Relaxed point defects in AgLa3SiS7 (P63)

Each is one defect in a periodic cell, named by the atoms that it adds and removes. Nearby atoms may have rearranged, and its site needn't be the most stable one. Unless it was free, the lattice is the bulk crystal's, which may come from another functional.

S in place of one La atom (Ag4La11S29Si4, charge +1), loosely relaxed in r2SCAN+rVV10:
48
Lattice="10.4369 0 0 5.2185 9.0387 0 0 0 11.5938" pbc="T T T"
S 3.62 4.332 1.327
S 4.605 1.112 1.416
S 7.01 3.66 1.38
S 10.528 6.088 1.383
Si 5.143 3.059 2.127
Ag 10.412 0.146 2.608
La 13.135 6.908 2.571
La 8.372 7.677 2.559
S 8.012 0.697 2.672
S 5.669 6.753 2.717
S 1.686 1.916 2.853
S 10.633 3.194 3.587
S 8.587 5.221 4.23
S 10.727 7.945 4.226
S 5.167 3.047 4.252
S 11.909 4.714 4.406
Si 10.243 6.104 5.136
La 7.246 1.082 5.431
S 10.057 2.34 5.473
S 13.743 7.315 5.539
Ag 5.188 8.921 5.507
La 5.843 5.741 5.562
S 7.525 8.219 5.589
La 2.739 2.023 5.696
S 7.123 3.666 7.13
S 4.955 1.009 7.173
S 3.76 4.253 7.156
S 10.389 6.042 7.205
Si 5.281 2.987 7.971
S 8.183 0.795 8.323
Ag 0.027 0.01 8.429
La 13.156 6.91 8.439
S 1.84 1.636 8.463
S 5.703 6.649 8.503
La 8.321 7.924 8.517
La 9.794 3.278 8.599
S 11.945 4.802 10.011
S 10.799 8.021 10.008
S 5.218 2.983 10.062
S 8.592 5.403 10.138
Si 10.474 6.092 10.889
Ag 10.399 0.019 11.336
La 2.393 2.242 11.293
S 9.888 2.38 11.342
S 13.815 7.435 11.349
La 7.282 1.127 11.432
La 5.786 5.756 11.372
S 7.477 8.285 11.422

S in place of one La atom (Ag4La11S29Si4, charge -1), loosely relaxed in r2SCAN+rVV10:
48
Lattice="10.4369 0 0 5.2185 9.0387 0 0 0 11.5938" pbc="T T T"
S 4.837 1.118 1.271
S 3.688 4.321 1.337
S 10.541 6.503 1.29
S 7.09 3.688 1.381
Si 5.219 3.04 2.109
La 13.149 6.93 2.58
La 8.308 8.03 2.556
S 8 0.683 2.694
S 5.679 6.751 2.728
Ag 10.369 0.228 2.847
S 1.935 1.589 2.816
S 9.913 3.896 3.152
S 11.653 4.637 4.122
S 8.662 5.333 4.104
S 5.182 2.977 4.226
S 10.766 8.042 4.236
Si 10.409 6.177 5.098
La 7.411 1.157 5.485
La 5.719 5.653 5.514
La 2.519 1.975 5.57
S 13.742 7.276 5.569
S 7.543 7.982 5.601
Ag 5.222 8.833 5.733
S 10.086 2.186 5.901
S 4.93 1.015 7.072
S 7.085 3.668 7.134
S 3.662 4.197 7.103
S 10.43 5.979 7.151
Si 5.218 2.956 7.926
S 8.136 0.736 8.507
S 5.679 6.591 8.497
La 13.156 6.875 8.453
La 8.331 7.896 8.471
S 1.912 1.525 8.573
La 9.845 3.15 8.593
Ag 5.238 8.996 8.635
S 10.813 8.025 9.875
S 5.205 2.993 10.021
S 11.945 4.794 10.061
S 8.613 5.374 10.1
Si 10.467 6.147 10.839
La 7.344 1.093 11.392
La 2.415 2.197 11.416
S 9.939 2.357 11.402
La 5.834 5.753 11.375
S 13.846 7.405 11.365
S 7.505 8.243 11.392
Ag 15.647 9.028 11.538

S in place of one La atom (Ag4La11S29Si4, charge -3), relaxed in r2SCAN+rVV10:
48
Lattice="10.4369 0 0 5.2185 9.0387 0 0 0 11.5938" pbc="T T T"
Ag 15.624 9.017 -0.001
S 6.944 3.664 1.122
S 4.825 1.062 1.237
S 3.622 4.3 1.268
S 10.467 6.209 1.334
Si 5.163 3.02 2.016
S 7.96 0.614 2.578
La 13.111 6.847 2.642
La 8.329 7.902 2.621
S 5.66 6.71 2.711
S 1.984 1.45 2.791
Ag 10.327 0.276 2.879
S 8.711 3.449 3.555
S 5.16 3.042 4.135
S 12.029 4.714 4.242
S 10.785 7.925 4.235
S 8.608 5.306 4.371
Si 10.6 5.98 5.07
La 7.546 1.388 5.312
La 2.574 2.093 5.498
La 5.796 5.754 5.488
S 13.852 7.468 5.587
S 7.589 8.108 5.632
Ag 5.303 8.963 5.793
S 10.256 2.305 6.013
S 5.01 1.069 6.976
S 7.121 3.744 7.136
S 3.729 4.263 7.078
S 10.528 6.018 7.179
Si 5.253 2.986 7.874
La 13.152 6.945 8.395
La 8.368 7.917 8.429
S 8.165 0.802 8.504
S 5.695 6.656 8.485
S 2.004 1.53 8.614
La 9.913 3.211 8.605
Ag 0.051 0.026 8.699
S 10.804 8.008 9.939
S 5.193 2.975 9.963
S 11.985 4.802 10.052
S 8.613 5.387 10.056
Si 10.467 6.092 10.859
La 7.326 1.105 11.334
La 5.769 5.764 11.304
La 2.398 2.134 11.434
S 9.95 2.358 11.41
S 13.813 7.404 11.355
S 7.483 8.195 11.408

S in place of one La atom (Ag4La11S29Si4, charge -5), loosely relaxed in r2SCAN+rVV10:
48
Lattice="10.4369 0 0 5.2185 9.0387 0 0 0 11.5938" pbc="T T T"
La 2.169 2.261 0.093
S 10.675 7.263 0.966
S 7.126 3.505 1.347
S 4.682 1.151 1.359
S 3.802 4.313 1.359
S 10.918 4.205 1.617
Si 5.273 3.015 2.154
Ag 9.972 1.519 2.377
S 7.839 0.454 2.701
La 12.988 6.665 2.656
La 8.277 7.894 2.73
S 5.635 6.733 2.769
S 1.903 1.422 2.941
S 8.561 5.231 4.141
S 5.212 3.032 4.263
S 10.72 7.834 4.375
S 12.064 4.76 4.595
Si 10.328 5.857 5.1
La 7.38 1.098 5.471
La 5.897 5.799 5.53
La 2.447 2.163 5.622
S 13.87 7.416 5.623
Ag 5.247 9.014 5.639
S 7.536 8.204 5.734
S 9.975 2.348 5.76
S 4.865 1.124 7.014
S 7.099 3.667 7.159
S 3.746 4.291 7.16
S 10.233 5.867 7.221
Si 5.235 2.995 7.967
S 8.173 0.696 8.385
La 13.048 6.86 8.439
S 1.852 1.587 8.639
La 9.752 3.127 8.551
S 5.799 6.563 8.573
La 8.413 7.937 8.59
Ag 5.259 8.948 8.595
S 10.887 8.164 9.575
S 5.213 2.948 10.054
S 11.911 4.686 10.081
S 8.695 5.279 10.368
S 9.674 2.049 11.198
S 13.852 7.185 11.302
La 7.09 0.727 11.393
La 5.925 5.684 11.451
S 7.505 8.243 11.475
Ag 5.171 8.826 11.544
Si 10.501 5.393 11.559

S in place of one La atom (Ag4La11S29Si4, charge -2, atomic moments summing to 0.7 μB), loosely relaxed in r2SCAN+rVV10:
48
Lattice="10.4369 0 0 5.2185 9.0387 0 0 0 11.5938" pbc="T T T"
S 4.852 1.078 1.243
S 7.045 3.671 1.267
S 3.681 4.297 1.276
S 10.461 6.214 1.344
Si 5.2 3.015 2.058
S 7.984 0.614 2.614
La 13.132 6.845 2.616
La 8.335 7.953 2.596
S 5.69 6.714 2.734
Ag 10.359 0.227 2.839
S 1.981 1.482 2.776
S 8.831 3.412 3.6
S 5.173 3.026 4.174
S 12.04 4.727 4.238
S 10.782 7.936 4.227
S 8.609 5.287 4.38
Si 10.624 5.999 5.063
La 7.436 1.269 5.366
La 2.56 2.114 5.492
La 5.759 5.764 5.535
S 13.836 7.47 5.592
S 7.567 8.111 5.605
Ag 5.287 8.99 5.742
S 10.145 2.345 5.855
S 4.958 1.063 7.014
S 7.101 3.717 7.125
S 3.713 4.26 7.104
S 10.494 6.01 7.16
Si 5.243 2.988 7.901
La 13.158 6.92 8.415
La 8.356 7.933 8.431
S 8.149 0.792 8.482
S 1.934 1.563 8.547
S 5.704 6.649 8.506
La 9.87 3.214 8.569
Ag 0.03 0.017 8.65
S 10.805 8.003 9.938
S 5.212 2.98 9.997
S 11.964 4.795 10.051
S 8.607 5.385 10.055
Si 10.459 6.094 10.867
La 5.812 5.768 11.347
La 7.35 1.093 11.35
La 2.405 2.159 11.418
S 9.946 2.355 11.372
S 13.835 7.397 11.351
S 7.501 8.222 11.386
Ag 15.639 9.02 11.543

S in place of one La atom (Ag4La11S29Si4, charge -4, atomic moments summing to 0.7 μB), loosely relaxed in r2SCAN+rVV10:
48
Lattice="10.4369 0 0 5.2185 9.0387 0 0 0 11.5938" pbc="T T T"
Ag 5.19 8.896 0.023
S 10.651 6.926 1.16
S 4.736 1.131 1.336
S 7.04 3.594 1.308
S 10.524 3.747 1.385
S 3.685 4.34 1.36
Si 5.202 3.049 2.123
S 7.959 0.64 2.664
La 13.118 6.863 2.736
La 8.329 7.914 2.737
S 5.657 6.737 2.784
Ag 10.325 0.243 2.903
S 1.972 1.451 2.878
S 5.202 3.072 4.234
S 8.572 5.291 4.172
S 12.005 4.784 4.336
S 10.752 7.941 4.349
Si 10.379 5.94 5.04
La 7.377 1.178 5.461
La 2.466 2.192 5.549
La 5.897 5.83 5.582
S 9.991 2.403 5.712
S 13.847 7.476 5.659
S 7.524 8.237 5.728
Ag 0.02 0.023 5.826
S 4.872 1.143 7.004
S 3.705 4.331 7.128
S 7.075 3.705 7.171
S 10.348 5.951 7.173
Si 5.189 3.028 7.941
S 8.165 0.777 8.431
La 9.81 3.198 8.465
La 13.008 6.938 8.483
S 1.878 1.589 8.604
S 5.756 6.607 8.583
La 8.427 7.955 8.572
Ag 5.244 8.999 8.708
S 10.838 8.184 9.738
S 5.151 2.998 10.033
S 11.927 4.706 10.08
S 8.651 5.278 10.276
S 9.718 2.104 11.131
La 7.121 0.871 11.355
La 5.845 5.708 11.393
S 13.823 7.305 11.36
Si 10.415 5.251 11.503
S 7.504 8.214 11.486
La 2.286 2.223 11.552

S in place of one Si atom (Ag4La12S29Si3, charge +1, atomic moments summing to 0.7 μB), loosely relaxed in r2SCAN+rVV10:
48
Lattice="10.4369 0 0 5.2185 9.0387 0 0 0 11.5938" pbc="T T T"
Ag 5.217 9.03 0.005
S 4.882 1.067 1.339
S 3.708 4.282 1.34
S 10.432 6.029 1.334
S 7.086 3.699 1.371
Si 5.223 3.015 2.165
La 9.844 3.21 2.617
La 13.158 6.889 2.61
La 8.315 7.967 2.614
S 8.128 0.782 2.741
S 1.84 1.601 2.729
S 5.708 6.639 2.754
Ag 5.217 9.033 2.906
S 12.007 4.678 4.156
S 8.579 5.363 4.223
S 10.783 8.024 4.171
S 5.222 3.016 4.265
S 10.446 6.031 5.051
La 7.333 1.135 5.579
La 2.535 2.115 5.57
S 9.98 2.395 5.634
La 5.771 5.792 5.597
S 13.776 7.434 5.626
S 7.514 8.222 5.625
Ag 15.642 9.024 5.797
S 4.884 1.06 7.129
S 3.691 4.274 7.139
S 10.399 6.034 7.123
S 7.075 3.703 7.153
Si 5.216 3.01 7.952
S 8.134 0.799 8.532
S 1.838 1.597 8.529
La 9.814 3.203 8.473
S 5.681 6.653 8.539
La 13.177 6.894 8.465
La 8.304 7.977 8.47
Ag 10.432 0.005 8.699
S 11.935 4.758 9.979
S 8.579 5.358 9.998
S 10.781 7.962 9.976
S 5.217 3.009 10.054
Si 10.433 6.028 10.825
La 2.528 2.156 11.337
La 7.312 1.104 11.35
S 9.969 2.381 11.425
La 5.823 5.783 11.354
S 13.815 7.435 11.421
S 7.516 8.247 11.416

Ag in place of one S atom (Ag5La12S27Si4, charge +3), loosely relaxed in r2SCAN+rVV10:
48
Lattice="10.4369 0 0 5.2185 9.0387 0 0 0 11.5938" pbc="T T T"
S 3.73 4.274 1.234
S 4.871 1.061 1.289
S 7.095 3.688 1.397
S 10.291 5.977 1.387
Si 5.204 3.005 2.107
La 13.169 6.857 2.385
La 8.309 8.047 2.513
La 9.834 3.161 2.568
S 8.143 0.745 2.703
S 1.802 1.589 2.69
S 5.738 6.588 2.728
Ag 5.206 8.969 2.866
S 12.172 4.673 4.048
S 5.131 2.965 4.215
S 10.802 7.86 4.185
Si 11.728 6.296 5.28
La 7.187 1.184 5.477
La 2.489 2.148 5.53
S 9.884 2.457 5.53
La 5.55 5.644 5.542
S 7.31 8.158 5.455
S 13.6 7.343 5.675
Ag 10.296 0.059 5.767
Ag 8.917 6.491 5.756
S 4.806 1.011 7.078
S 7.024 3.688 7.063
S 10.775 5.753 7.085
S 3.612 4.222 7.179
Si 5.18 2.96 7.912
S 8.072 0.767 8.448
S 5.659 6.636 8.447
S 1.766 1.569 8.463
La 9.775 3.169 8.461
La 13.129 6.853 8.617
La 8.266 8.008 8.559
Ag 15.58 9.007 8.622
S 8.535 5.334 9.924
S 5.218 2.97 10.005
S 11.891 4.72 10.095
S 10.736 7.93 10.058
Si 10.344 5.98 10.857
La 7.294 1.124 11.303
La 2.502 2.169 11.302
La 5.869 5.73 11.297
S 13.851 7.435 11.342
S 9.935 2.367 11.397
S 7.496 8.238 11.375
Ag 5.219 9.037 11.541

Ag in place of one S atom (Ag5La12S27Si4, charge -1), loosely relaxed in r2SCAN+rVV10:
48
Lattice="10.4369 0 0 5.2185 9.0387 0 0 0 11.5938" pbc="T T T"
S 4.893 1.064 1.3
S 3.701 4.282 1.292
S 7.078 3.726 1.365
S 10.404 6.029 1.362
Si 5.211 3.014 2.125
La 13.146 6.941 2.631
S 8.181 0.859 2.691
S 1.886 1.553 2.733
La 9.911 3.303 2.725
S 5.689 6.645 2.709
La 8.342 7.887 2.684
Ag 0.015 -0.001 2.886
S 5.128 2.945 4.225
S 12.285 4.76 4.222
S 10.817 7.957 4.171
Ag 8.267 5.056 4.503
Si 10.557 5.912 4.912
La 7.331 1.261 5.472
La 2.569 2.095 5.533
S 10.046 2.484 5.629
La 5.521 5.737 5.573
S 13.756 7.606 5.64
S 7.512 8.12 5.606
Ag 0.033 0.046 5.782
S 4.919 1.055 7.113
S 7.043 3.76 7.122
S 10.51 6.011 7.079
S 3.623 4.225 7.228
Si 5.224 3 7.959
La 9.887 3.273 8.438
La 13.068 6.95 8.434
La 8.326 7.871 8.401
S 8.146 0.873 8.533
S 1.86 1.548 8.527
S 5.626 6.65 8.537
Ag 10.418 0.007 8.688
S 11.959 4.781 10.042
S 8.571 5.329 10.027
S 10.74 7.978 10.028
S 5.235 2.991 10.061
Si 10.419 6.026 10.844
La 2.541 2.13 11.334
La 7.357 1.167 11.363
La 5.798 5.794 11.364
S 13.797 7.473 11.396
S 7.523 8.223 11.423
S 10.022 2.408 11.46
Ag 0.01 -0.001 11.587

Ag in place of one S atom (Ag5La12S27Si4, charge +2, atomic moments summing to 0.5 μB), loosely relaxed in r2SCAN+rVV10:
48
Lattice="10.4369 0 0 5.2185 9.0387 0 0 0 11.5938" pbc="T T T"
S 4.865 1.062 1.294
S 3.701 4.281 1.259
S 7.074 3.714 1.382
S 10.328 6.002 1.378
Si 5.193 3.012 2.105
La 13.133 6.905 2.43
La 8.289 7.977 2.557
S 8.14 0.803 2.725
S 1.816 1.605 2.734
La 9.809 3.264 2.664
S 5.656 6.639 2.739
Ag 15.637 9.031 2.899
S 5.146 2.967 4.215
S 12.122 4.741 4.151
S 10.789 7.968 4.167
Ag 8.805 5.76 4.997
Si 11.606 6.414 5.323
La 7.244 1.203 5.5
La 2.524 2.095 5.535
La 5.586 5.648 5.518
S 9.943 2.401 5.587
S 7.472 8.029 5.557
S 13.566 7.378 5.687
Ag 5.221 9.031 5.785
S 4.854 1.026 7.093
S 7.038 3.704 7.088
S 10.536 5.991 7.083
S 3.617 4.225 7.159
Si 5.186 2.979 7.92
La 8.312 7.914 8.439
S 8.108 0.795 8.489
S 1.813 1.539 8.483
La 9.825 3.194 8.46
S 5.632 6.626 8.461
La 13.098 6.874 8.593
Ag 15.611 9.005 8.653
S 5.214 2.987 10.015
S 8.547 5.324 9.956
S 11.906 4.731 10.072
S 10.732 7.952 10.06
Si 10.368 5.997 10.853
La 7.308 1.152 11.328
La 2.507 2.143 11.319
La 5.834 5.754 11.305
S 9.954 2.39 11.439
S 13.83 7.458 11.357
S 7.493 8.217 11.373
Ag 10.441 0.01 11.572

Ag in place of one La atom (Ag5La11S28Si4, charge -2), loosely relaxed in r2SCAN+rVV10:
48
Lattice="10.4369 0 0 5.2185 9.0387 0 0 0 11.5938" pbc="T T T"
Ag 10.404 0.003 0.001
S 4.844 1.082 1.283
S 7.053 3.687 1.303
S 3.685 4.31 1.336
S 10.456 6.151 1.361
Si 5.209 3.019 2.102
S 7.995 0.702 2.718
S 5.632 6.744 2.749
La 13.095 6.867 2.68
La 8.326 7.904 2.656
S 1.982 1.498 2.796
Ag 10.373 0.236 2.885
Ag 9.091 3.039 3.147
S 5.22 3.007 4.215
S 11.975 4.735 4.235
S 8.578 5.305 4.209
S 10.759 7.934 4.281
Si 10.441 5.944 5.028
La 7.344 1.114 5.537
La 2.466 2.168 5.515
La 5.837 5.779 5.523
S 13.819 7.443 5.646
S 7.517 8.202 5.658
S 9.99 2.358 5.769
Ag 5.231 9.016 5.806
S 4.864 1.073 7.086
S 7.069 3.685 7.148
S 3.698 4.283 7.104
S 10.413 5.987 7.149
Si 5.199 3.01 7.936
La 13.113 6.878 8.441
S 8.114 0.774 8.536
La 9.832 3.229 8.53
S 5.669 6.631 8.538
La 8.321 7.934 8.463
S 1.855 1.588 8.59
Ag 15.649 9.036 8.706
S 5.174 3.006 10.033
S 10.783 7.997 9.968
S 11.934 4.776 10.06
S 8.582 5.376 10.072
Si 10.435 6.082 10.883
La 7.32 1.107 11.377
S 9.913 2.377 11.416
La 5.807 5.792 11.384
S 13.802 7.424 11.408
S 7.489 8.246 11.421
La 2.389 2.187 11.462

Ag in place of one La atom (Ag5La11S28Si4, charge -1, atomic moments summing to 0.7 μB), loosely relaxed in r2SCAN+rVV10:
48
Lattice="10.4369 0 0 5.2185 9.0387 0 0 0 11.5938" pbc="T T T"
S 4.871 1.071 1.28
S 3.728 4.3 1.343
S 7.101 3.652 1.397
S 10.475 6.215 1.365
Si 5.201 2.984 2.146
La 8.343 7.946 2.644
S 8.084 0.767 2.739
S 5.668 6.721 2.74
La 13.112 6.858 2.681
Ag 10.419 0.161 2.806
S 1.98 1.52 2.763
Ag 8.734 3.101 3.334
S 12.015 4.734 4.24
S 5.224 2.987 4.251
S 8.597 5.356 4.254
S 10.773 7.939 4.269
Si 10.509 5.955 5.05
La 2.495 2.153 5.495
La 7.276 1.03 5.616
S 9.904 2.387 5.63
La 5.806 5.785 5.567
S 13.826 7.432 5.642
S 7.509 8.195 5.647
Ag 0.003 0.006 5.712
S 4.834 1.077 7.132
S 3.693 4.277 7.126
S 7.057 3.675 7.161
S 10.439 5.988 7.157
Si 5.195 3.016 7.97
S 8.109 0.758 8.494
S 1.822 1.609 8.514
La 9.816 3.235 8.526
La 13.131 6.851 8.461
La 8.321 7.94 8.464
Ag 10.426 0.001 8.623
S 5.681 6.637 8.552
S 10.791 7.991 9.948
S 5.192 3.02 10.071
S 11.933 4.772 10.076
S 8.586 5.376 10.094
Si 10.445 6.091 10.889
La 7.328 1.076 11.338
La 2.388 2.193 11.44
S 9.9 2.353 11.366
La 5.836 5.8 11.396
S 13.816 7.407 11.424
S 7.499 8.26 11.403
Ag 15.632 9.026 11.511

La in place of one S atom (Ag4La13S27Si4, charge +1, atomic moments summing to 1.1 μB), relaxed in r2SCAN+rVV10:
48
Lattice="10.4369 0 0 5.2185 9.0387 0 0 0 11.5938" pbc="T T T"
Ag 5.279 9.03 0.025
S 4.975 1.085 1.285
S 3.716 4.281 1.272
S 7.148 3.714 1.448
S 10.429 6.008 1.374
Si 5.208 3.025 2.118
La 10.305 3.2 2.527
La 13.168 6.969 2.618
S 8.339 0.852 2.707
La 8.484 7.975 2.657
S 2.039 1.492 2.758
S 5.825 6.534 2.859
Ag 5.354 8.95 2.937
S 5.161 3.03 4.239
S 12.292 4.794 4.238
S 10.88 7.994 4.17
La 7.792 4.521 4.259
Si 10.487 5.924 4.826
La 7.264 1.158 5.505
S 9.957 2.6 5.512
La 2.535 2.132 5.567
S 7.437 8.086 5.618
S 13.677 7.669 5.713
Ag 10.428 0.154 5.79
La 5.303 5.928 5.792
S 10.403 6.028 7.008
S 4.867 1.087 7.122
S 7.017 3.825 7.069
S 3.545 4.234 7.289
Si 5.189 3.034 7.937
La 9.886 3.315 8.387
La 8.304 7.851 8.404
S 8.111 0.914 8.51
S 1.826 1.547 8.474
La 12.998 6.984 8.505
S 5.576 6.677 8.613
Ag 10.373 0.034 8.693
S 5.332 3.036 10.03
S 11.948 4.795 10.033
S 8.563 5.317 10.039
S 10.721 7.998 10.059
Si 10.409 6.028 10.848
La 2.633 2.105 11.236
La 7.436 1.155 11.352
S 10.102 2.384 11.363
La 5.848 5.808 11.39
S 13.829 7.484 11.438
S 7.557 8.224 11.434

La in place of one S atom (Ag4La13S27Si4, charge +3), loosely relaxed in r2SCAN+rVV10:
48
Lattice="10.4369 0 0 5.2185 9.0387 0 0 0 11.5938" pbc="T T T"
Ag 0.078 0.005 0.013
S 5.038 1.168 1.328
S 3.796 4.319 1.282
S 10.448 6.002 1.355
S 7.262 3.825 1.557
Si 5.32 3.116 2.152
La 8.51 8.111 2.442
La 10.209 3.202 2.531
La 13.172 7.004 2.503
S 8.335 0.852 2.725
S 2.013 1.554 2.736
S 5.901 6.566 2.854
Ag 5.363 8.956 2.933
S 10.848 7.917 4.121
S 5.316 3.118 4.28
S 12.497 4.778 4.265
La 7.904 5.05 4.777
Si 10.724 5.855 4.769
La 7.252 1.159 5.524
S 9.92 2.551 5.476
La 2.554 2.062 5.571
S 7.387 7.865 5.555
La 4.957 5.781 5.696
Ag 10.443 0.082 5.783
S 13.589 7.7 5.782
S 10.172 5.881 6.864
S 4.852 1.026 7.114
S 6.958 3.813 7.132
S 3.458 4.128 7.36
Si 5.143 2.966 7.972
S 1.792 1.479 8.433
La 9.876 3.257 8.413
La 8.254 7.81 8.395
S 8.104 0.933 8.522
S 5.509 6.618 8.545
La 12.989 7.01 8.577
Ag 15.566 9.019 8.681
S 11.938 4.783 10.002
S 8.557 5.291 10.018
S 10.69 7.989 10.041
S 5.331 3.002 10.055
Si 10.401 6.016 10.824
La 2.657 2.155 11.224
La 5.873 5.802 11.349
La 7.462 1.224 11.358
S 10.134 2.399 11.399
S 13.84 7.521 11.406
S 7.566 8.255 11.356

La in place of one S atom (Ag4La13S27Si4, charge +5), loosely relaxed in r2SCAN+rVV10:
48
Lattice="10.4369 0 0 5.2185 9.0387 0 0 0 11.5938" pbc="T T T"
Ag 5.246 8.985 0.067
S 4.886 1.085 1.314
S 3.687 4.254 1.287
S 7.116 3.719 1.497
S 10.26 5.919 1.461
Si 5.198 3.026 2.144
La 9.901 2.99 2.328
La 13.093 6.851 2.409
La 8.292 8.083 2.445
S 8.161 0.718 2.721
S 1.827 1.548 2.77
S 5.718 6.554 2.806
Ag 5.213 8.916 3.029
S 10.688 7.912 4.225
S 5.136 3.017 4.261
S 11.951 4.783 4.278
La 8.912 5.203 5.173
Si 11.7 6.537 5.424
La 7.198 1.209 5.488
La 2.583 2.151 5.54
S 9.875 2.469 5.503
La 5.285 5.712 5.586
S 7.496 7.714 5.562
S 13.535 7.512 5.8
Ag 0.2 0.072 5.907
S 7.059 3.828 7.01
S 4.861 1.079 7.117
S 10.584 6.057 7.195
S 3.529 4.227 7.269
Si 5.171 3.025 7.933
S 1.794 1.505 8.404
S 8.085 0.835 8.472
La 9.851 3.161 8.526
S 5.595 6.63 8.511
La 8.283 7.895 8.5
La 13.102 6.889 8.729
Ag 15.573 9.002 8.708
S 5.304 3.035 10.011
S 8.526 5.286 9.983
S 11.89 4.721 10.15
S 10.697 7.93 10.15
Si 10.321 5.964 10.913
La 2.602 2.133 11.233
La 7.285 1.114 11.309
S 9.994 2.286 11.307
La 5.845 5.736 11.344
S 13.831 7.454 11.417
S 7.505 8.228 11.357

La in place of one S atom (Ag4La13S27Si4, charge -1), loosely relaxed in r2SCAN+rVV10:
48
Lattice="10.4369 0 0 5.2185 9.0387 0 0 0 11.5938" pbc="T T T"
Ag 5.275 9.033 0.027
S 4.978 1.079 1.278
S 3.734 4.277 1.29
S 7.153 3.699 1.44
S 10.458 6.043 1.353
Si 5.222 3.006 2.129
La 10.291 3.225 2.533
S 8.333 0.832 2.668
S 2.048 1.489 2.748
La 13.219 6.951 2.668
La 8.464 7.944 2.723
S 5.819 6.535 2.874
Ag 5.357 8.966 2.944
S 5.161 2.995 4.242
S 12.29 4.793 4.25
S 10.89 7.985 4.161
La 7.824 4.47 4.252
Si 10.428 5.908 4.778
La 7.274 1.151 5.481
S 9.952 2.66 5.478
La 2.498 2.148 5.551
S 13.691 7.65 5.672
S 7.419 8.133 5.658
Ag 10.397 0.188 5.806
La 5.364 5.932 5.823
S 10.354 6.03 6.974
S 4.864 1.094 7.126
S 7.018 3.805 7.081
S 3.55 4.24 7.294
Si 5.186 3.035 7.945
La 9.872 3.305 8.355
La 8.3 7.902 8.423
S 8.103 0.895 8.497
S 1.822 1.574 8.497
La 13.033 6.961 8.458
S 5.591 6.684 8.646
Ag 10.376 0.043 8.694
S 5.318 3.035 10.041
S 11.949 4.79 10.016
S 8.572 5.33 10.033
S 10.745 7.991 10.026
Si 10.423 6.035 10.834
La 7.435 1.126 11.347
La 2.584 2.116 11.293
S 10.059 2.382 11.334
La 5.862 5.815 11.419
S 13.839 7.464 11.438
S 7.562 8.226 11.452

La in place of one S atom (Ag4La13S27Si4, charge -3), loosely relaxed in r2SCAN+rVV10:
48
Lattice="10.4369 0 0 5.2185 9.0387 0 0 0 11.5938" pbc="T T T"
Ag 0.04 0.014 0.135
S 4.988 1.092 1.281
S 3.72 4.292 1.261
S 10.46 6.109 1.315
S 7.13 3.742 1.383
Si 5.215 3.036 2.115
La 10.347 3.358 2.518
S 8.328 0.92 2.713
La 13.174 7.017 2.697
La 8.438 7.925 2.664
S 2.066 1.528 2.752
S 5.708 6.575 2.822
Ag 5.369 9.034 3.179
S 5.153 3.03 4.221
La 7.775 4.52 4.222
S 12.283 4.822 4.229
S 10.851 7.988 4.171
Si 10.345 5.909 4.852
La 7.307 1.179 5.528
La 2.33 2.23 5.522
S 9.84 2.803 5.484
S 7.952 7.075 5.52
S 13.576 7.636 5.722
La 5.324 6 5.78
Ag 0.126 0.12 5.92
S 4.796 1.072 7.048
S 6.963 3.786 7.103
S 10.622 6.012 7.082
S 3.535 4.257 7.279
Si 5.133 3.007 7.907
La 8.315 7.784 8.237
La 9.895 3.335 8.337
S 8.136 0.913 8.524
S 1.864 1.625 8.537
La 13.035 6.982 8.465
S 5.586 6.68 8.642
Ag 10.441 0.056 8.702
S 5.273 2.993 10.014
S 8.571 5.337 10.022
S 10.705 8.033 9.976
S 11.961 4.81 10.053
Si 10.427 6.081 10.8
La 7.43 1.166 11.335
La 2.571 2.09 11.315
S 10.051 2.402 11.36
La 5.821 5.841 11.394
S 7.527 8.205 11.442
S 13.8 7.513 11.469

La in place of one S atom (Ag4La13S27Si4, charge +2, atomic moments summing to 0.6 μB), loosely relaxed in r2SCAN+rVV10:
48
Lattice="10.4369 0 0 5.2185 9.0387 0 0 0 11.5938" pbc="T T T"
Ag 5.286 9.036 0.025
S 4.981 1.097 1.272
S 3.712 4.297 1.274
S 7.142 3.724 1.441
S 10.424 6.032 1.382
Si 5.197 3.035 2.109
La 10.336 3.219 2.491
La 13.152 6.99 2.629
La 8.507 8.042 2.603
S 8.339 0.907 2.758
S 2.042 1.505 2.754
S 5.89 6.546 2.865
Ag 5.345 8.953 2.94
S 5.178 3.037 4.236
La 7.748 4.532 4.217
S 12.258 4.8 4.237
S 10.867 8.012 4.174
Si 10.483 5.951 4.854
S 9.914 2.561 5.498
La 7.254 1.076 5.577
La 2.533 2.126 5.569
S 7.462 8.013 5.587
S 13.675 7.642 5.732
Ag 10.455 0.121 5.787
La 5.288 5.902 5.812
S 7.018 3.802 7.035
S 10.426 6.024 7.028
S 4.846 1.087 7.123
S 3.529 4.224 7.296
Si 5.185 3.034 7.936
S 1.812 1.538 8.445
La 9.882 3.316 8.398
La 8.31 7.831 8.401
S 8.112 0.904 8.513
La 13.005 6.971 8.541
S 5.579 6.664 8.611
Ag 10.374 0.021 8.689
S 5.35 3.046 10.025
S 8.561 5.312 10.047
S 11.945 4.791 10.053
S 10.72 8.001 10.061
Si 10.404 6.034 10.852
La 2.647 2.115 11.203
La 7.439 1.164 11.345
S 10.103 2.384 11.357
La 5.851 5.819 11.384
S 7.562 8.237 11.415
S 13.83 7.501 11.467
